Relaxed structures: I4/mcm Zr2Si(001) on Fm-3m NaF(100)

1 cell of Zr2Si(001) on 4 of NaF(100), with [010] along [011]; the film is strained by −2.9% and −2.9% in the plane and +2.4% along its normal. The learned potential PET-MAD placed the film on the substrate, for up to three pairs of terminations. DFT then relaxed up to 6 Å on each side of the interface, with the rest of the substrate held and the rest of the film rigid, and the same atoms of each slab alone.

The interface (32 F, 32 Na, 10 Si and 20 Zr atoms), relaxed in r2SCAN+rVV10:
94
Lattice="6.4288 0 0 0 6.4288 0 0 0 44.8" pbc="T T F"
F 0.002 3.213 7.128
F 3.216 3.213 7.128
F 0.002 6.427 7.128
F 3.216 6.427 7.128
Na 1.608 1.605 7.164
Na 4.822 1.605 7.164
Na 1.608 4.819 7.164
Na 4.822 4.819 7.164
Na 0.006 0.003 9.438
Na 3.22 0.003 9.438
F 1.615 1.611 9.444
F 4.829 1.611 9.444
Na 0.006 3.217 9.438
Na 3.22 3.217 9.438
F 1.615 4.825 9.444
F 4.829 4.825 9.444
F 0 0 11.732
F 3.214 0 11.732
Na 1.607 1.607 11.732
Na 4.822 1.607 11.732
F 0 3.214 11.732
F 3.214 3.214 11.732
Na 1.607 4.822 11.732
Na 4.822 4.822 11.732
Na 0 0 14.005
Na 3.214 0 14.005
F 1.607 1.607 14.005
F 4.822 1.607 14.005
Na 0 3.214 14.005
Na 3.214 3.214 14.005
F 1.607 4.822 14.005
F 4.822 4.822 14.005
F 0 0 16.278
F 3.214 0 16.278
Na 1.607 1.607 16.278
Na 4.822 1.607 16.278
F 0 3.214 16.278
F 3.214 3.214 16.278
Na 1.607 4.822 16.278
Na 4.822 4.822 16.278
F 1.602 1.606 18.559
F 4.816 1.608 18.557
Na 3.207 3.226 18.562
Na 6.426 3.226 18.578
F 1.601 4.823 18.575
F 4.817 4.82 18.573
Na 3.21 6.416 18.577
Na 6.422 6.418 18.563
Na 1.6 1.602 20.806
Na 4.811 1.61 20.801
F 3.201 3.257 20.847
F 6.423 3.259 20.894
Na 1.593 4.831 20.907
Na 4.811 4.813 20.901
F 3.21 6.381 20.893
F 6.413 6.387 20.85
F 4.836 1.587 22.948
F 1.627 1.629 22.954
Na 6.418 0.095 23.126
Na 3.188 3.132 23.116
Na 3.228 0.086 23.271
Na 0.014 3.122 23.272
F 1.5 4.949 23.536
F 4.707 4.681 23.566
Zr 4.539 4.373 25.873
Zr 1.318 5.27 25.89
Zr 5.573 1.037 26.235
Zr 2.354 2.167 26.226
Si 0.171 3.278 27.403
Si 3.385 6.355 27.4
Zr 1.19 1.007 28.732
Zr 4.4 2.192 28.732
Zr 2.382 4.211 28.772
Zr 5.594 5.422 28.771
Si 0.174 3.216 30.09
Si 3.389 6.415 30.109
Zr 5.599 1.012 31.46
Zr 2.371 2.206 31.459
Zr 4.404 4.211 31.46
Zr 1.171 5.406 31.455
Si 0.173 3.209 32.828
Si 3.385 6.423 32.793
Zr 1.178 0.997 34.178
Zr 4.388 2.204 34.175
Zr 2.383 4.215 34.176
Zr 5.597 5.421 34.176
Si 0.171 3.211 35.505
Si 3.387 6.424 35.505
Zr 5.546 1.048 36.864
Zr 2.335 2.156 36.861
Zr 4.441 4.265 36.865
Zr 1.224 5.373 36.864
Si 0.172 3.212 38.004
Si 3.385 6.426 38.01

The strained slab of I4/mcm Zr2Si(001) alone (10 Si and 20 Zr atoms), relaxed in r2SCAN+rVV10:
30
Lattice="6.4288 0 0 0 6.4288 0 0 0 25.6" pbc="T T F"
Zr 5.407 1.065 6.825
Zr 2.189 2.19 6.825
Zr 4.282 4.277 6.826
Zr 1.065 5.402 6.826
Si 3.236 0.019 8.119
Si 0.021 3.233 8.128
Zr 1.034 1.029 9.466
Zr 4.245 2.22 9.466
Zr 2.226 4.247 9.466
Zr 5.437 5.438 9.466
Si 3.236 0.019 10.836
Si 0.021 3.233 10.817
Zr 5.448 1.037 12.185
Zr 2.22 2.232 12.184
Zr 4.253 4.236 12.186
Zr 1.02 5.432 12.18
Si 3.234 0.019 13.518
Si 0.022 3.234 13.553
Zr 1.027 1.022 14.903
Zr 4.237 2.23 14.901
Zr 2.232 4.24 14.901
Zr 5.446 5.446 14.901
Si 3.236 0.02 16.23
Si 0.02 3.236 16.23
Zr 5.396 1.073 17.589
Zr 2.184 2.181 17.586
Zr 4.29 4.29 17.59
Zr 1.073 5.398 17.589
Si 3.234 0.023 18.735
Si 0.021 3.237 18.729

The interface (32 F, 32 Na, 10 Si and 20 Zr atoms), relaxed in r2SCAN+rVV10:
94
Lattice="6.4288 0 0 0 6.4288 0 0 0 44.8" pbc="T T F"
F 0.002 3.213 7.234
F 3.216 3.213 7.234
F 0.002 6.427 7.234
F 3.216 6.427 7.234
Na 1.608 1.605 7.27
Na 4.822 1.605 7.27
Na 1.608 4.819 7.27
Na 4.822 4.819 7.27
Na 0.006 0.003 9.544
Na 3.22 0.003 9.544
Na 0.006 3.217 9.544
Na 3.22 3.217 9.544
F 1.615 1.611 9.55
F 4.829 1.611 9.55
F 1.615 4.825 9.55
F 4.829 4.825 9.55
F 0 0 11.838
F 3.214 0 11.838
Na 1.607 1.607 11.838
Na 4.822 1.607 11.838
F 0 3.214 11.838
F 3.214 3.214 11.838
Na 1.607 4.822 11.838
Na 4.822 4.822 11.838
Na 0 0 14.111
Na 3.214 0 14.111
F 1.607 1.607 14.111
F 4.822 1.607 14.111
Na 0 3.214 14.111
Na 3.214 3.214 14.111
F 1.607 4.822 14.111
F 4.822 4.822 14.111
F 0 0 16.384
F 3.214 0 16.384
Na 1.607 1.607 16.384
Na 4.822 1.607 16.384
F 0 3.214 16.384
F 3.214 3.214 16.384
Na 1.607 4.822 16.384
Na 4.822 4.822 16.384
Na 0.002 0 18.675
Na 3.216 0.001 18.676
F 1.609 1.608 18.673
F 4.824 1.608 18.669
Na 0.002 3.216 18.676
Na 3.216 3.215 18.675
F 1.609 4.822 18.671
F 4.823 4.823 18.673
Na 4.827 1.611 20.944
Na 1.611 4.825 20.941
Na 1.611 1.611 20.972
F 0.012 3.226 20.969
F 3.21 3.225 20.969
Na 4.825 4.826 20.972
F 0.012 6.424 20.969
F 3.211 6.424 20.969
F 1.612 1.612 23.21
F 4.827 1.612 23.191
F 4.827 4.826 23.21
Na 0.001 0.032 23.293
Na 3.247 0.01 23.293
Na 3.224 3.191 23.293
Na 6.406 3.216 23.292
F 1.613 4.826 23.396
Si 1.615 4.827 25.624
Si 4.83 1.612 25.709
Zr 2.649 0.564 26.891
Zr 0.582 2.661 26.89
Zr 3.781 3.794 26.89
Zr 5.878 5.86 26.89
Si 4.83 1.613 28.213
Si 1.615 4.827 28.226
Zr 0.61 0.615 29.562
Zr 2.621 2.611 29.562
Zr 5.828 3.822 29.562
Zr 3.832 5.832 29.562
Si 4.831 1.613 30.943
Si 1.615 4.827 30.909
Zr 2.615 0.596 32.275
Zr 0.614 2.63 32.28
Zr 3.815 3.825 32.279
Zr 5.847 5.829 32.281
Si 4.829 1.613 33.623
Si 1.617 4.827 33.648
Zr 0.596 0.598 34.99
Zr 2.636 2.629 34.99
Zr 5.845 3.807 34.99
Zr 3.814 5.849 34.989
Si 4.83 1.614 36.302
Si 1.615 4.829 36.289
Zr 2.628 0.596 37.592
Zr 0.595 2.635 37.592
Zr 3.81 3.816 37.593
Zr 5.848 5.84 37.591

The strained slab of I4/mcm Zr2Si(001) alone (10 Si and 20 Zr atoms), relaxed in r2SCAN+rVV10:
30
Lattice="6.4288 0 0 0 6.4288 0 0 0 25.6" pbc="T T F"
Si 4.841 1.614 6.863
Si 1.627 4.829 6.864
Zr 2.665 0.575 8.021
Zr 0.59 2.652 8.021
Zr 3.803 3.791 8.02
Zr 5.88 5.866 8.02
Si 4.841 1.614 9.342
Si 1.627 4.828 9.35
Zr 0.62 0.613 10.695
Zr 2.634 2.615 10.696
Zr 5.842 3.822 10.695
Zr 3.84 5.835 10.696
Si 1.626 4.828 12.047
Si 4.842 1.614 12.081
Zr 2.626 0.597 13.413
Zr 0.626 2.631 13.418
Zr 3.826 3.826 13.417
Zr 5.859 5.831 13.418
Si 4.841 1.614 14.761
Si 1.629 4.829 14.786
Zr 0.607 0.599 16.128
Zr 2.647 2.63 16.128
Zr 5.857 3.808 16.127
Zr 3.825 5.851 16.127
Si 4.841 1.615 17.44
Si 1.626 4.83 17.426
Zr 2.639 0.598 18.729
Zr 0.607 2.636 18.73
Zr 3.822 3.817 18.73
Zr 5.859 5.841 18.729

The interface (32 F, 32 Na, 10 Si and 20 Zr atoms), relaxed in r2SCAN+rVV10:
94
Lattice="6.4288 0 0 0 6.4288 0 0 0 44.8" pbc="T T F"
Na 1.608 1.605 6.695
Na 4.822 1.605 6.695
F 0.002 3.213 6.659
F 3.216 3.213 6.659
Na 1.608 4.819 6.695
Na 4.822 4.819 6.695
F 0.002 6.427 6.659
F 3.216 6.427 6.659
Na 0.006 0.003 8.969
Na 3.22 0.003 8.969
F 1.615 1.611 8.975
F 4.829 1.611 8.975
Na 0.006 3.217 8.969
Na 3.22 3.217 8.969
F 1.615 4.825 8.975
F 4.829 4.825 8.975
F 0 0 11.264
F 3.214 0 11.264
Na 1.607 1.607 11.264
Na 4.822 1.607 11.264
F 0 3.214 11.264
F 3.214 3.214 11.264
Na 1.607 4.822 11.264
Na 4.822 4.822 11.264
Na 0 0 13.536
Na 3.214 0 13.536
F 1.607 1.607 13.536
F 4.822 1.607 13.536
Na 0 3.214 13.536
Na 3.214 3.214 13.536
F 1.607 4.822 13.536
F 4.822 4.822 13.536
F 0 0 15.809
F 3.214 0 15.809
Na 1.607 1.607 15.809
Na 4.822 1.607 15.809
F 0 3.214 15.809
F 3.214 3.214 15.809
Na 1.607 4.822 15.809
Na 4.822 4.822 15.809
Na 3.212 0.003 18.1
Na 6.428 0.002 18.1
F 1.605 1.609 18.098
F 4.82 1.609 18.098
Na 3.212 3.215 18.1
Na 6.428 3.216 18.1
F 1.606 4.823 18.098
F 4.82 4.823 18.095
Na 1.603 1.611 20.387
Na 4.819 1.61 20.393
F 3.217 3.223 20.388
F 6.42 3.223 20.388
Na 1.605 4.825 20.393
Na 4.818 4.825 20.366
F 3.218 6.427 20.388
F 6.421 6.426 20.388
Na 0.025 0.011 22.691
Na 3.204 0.032 22.691
F 1.605 1.611 22.656
F 4.819 1.611 22.659
Na 0.005 3.19 22.691
Na 3.184 3.21 22.69
F 1.605 4.825 22.659
F 4.819 4.825 22.735
Si 4.818 4.827 25.053
Zr 5.864 0.598 26.359
Zr 3.772 2.627 26.359
Zr 0.589 3.781 26.358
Zr 2.618 5.873 26.358
Si 1.603 1.613 27.65
Si 4.818 4.827 27.621
Zr 3.811 0.597 28.974
Zr 5.825 2.629 28.975
Zr 2.619 3.82 28.974
Zr 0.588 5.835 28.975
Si 1.604 1.613 30.349
Si 4.818 4.827 30.352
Zr 5.817 0.597 31.696
Zr 3.817 2.631 31.7
Zr 0.588 3.825 31.699
Zr 2.621 5.83 31.701
Si 4.819 4.828 33.035
Si 1.603 1.614 33.055
Zr 3.812 0.599 34.414
Zr 5.825 2.629 34.417
Zr 2.617 3.823 34.414
Zr 0.589 5.836 34.414
Si 1.604 1.616 35.713
Si 4.817 4.83 35.758
Zr 5.875 0.594 37.049
Zr 2.624 5.887 37.046
Zr 3.758 2.637 37.053
Zr 0.579 3.771 37.053
Si 4.815 4.834 38.235

The strained slab of I4/mcm Zr2Si(001) alone (10 Si and 20 Zr atoms), relaxed in r2SCAN+rVV10:
30
Lattice="6.4288 0 0 0 6.4288 0 0 0 26.88" pbc="T T F"
Si 4.816 4.83 6.877
Zr 5.881 0.6 8.09
Zr 3.751 2.629 8.09
Zr 0.587 3.762 8.089
Zr 2.616 5.894 8.089
Si 1.602 1.614 9.406
Si 4.816 4.829 9.352
Zr 3.812 0.596 10.715
Zr 5.82 2.632 10.716
Zr 2.619 3.825 10.715
Zr 0.584 5.832 10.715
Si 1.602 1.614 12.086
Si 4.816 4.828 12.098
Zr 5.816 0.598 13.436
Zr 3.815 2.632 13.441
Zr 0.587 3.826 13.44
Zr 2.619 5.831 13.442
Si 1.601 1.615 14.796
Si 4.818 4.829 14.776
Zr 3.811 0.6 16.154
Zr 5.824 2.63 16.158
Zr 2.616 3.824 16.155
Zr 0.587 5.837 16.155
Si 1.603 1.617 17.453
Si 4.816 4.831 17.499
Zr 5.873 0.595 18.79
Zr 3.756 2.638 18.794
Zr 0.577 3.771 18.794
Zr 2.622 5.888 18.787
Si 4.814 4.834 19.976
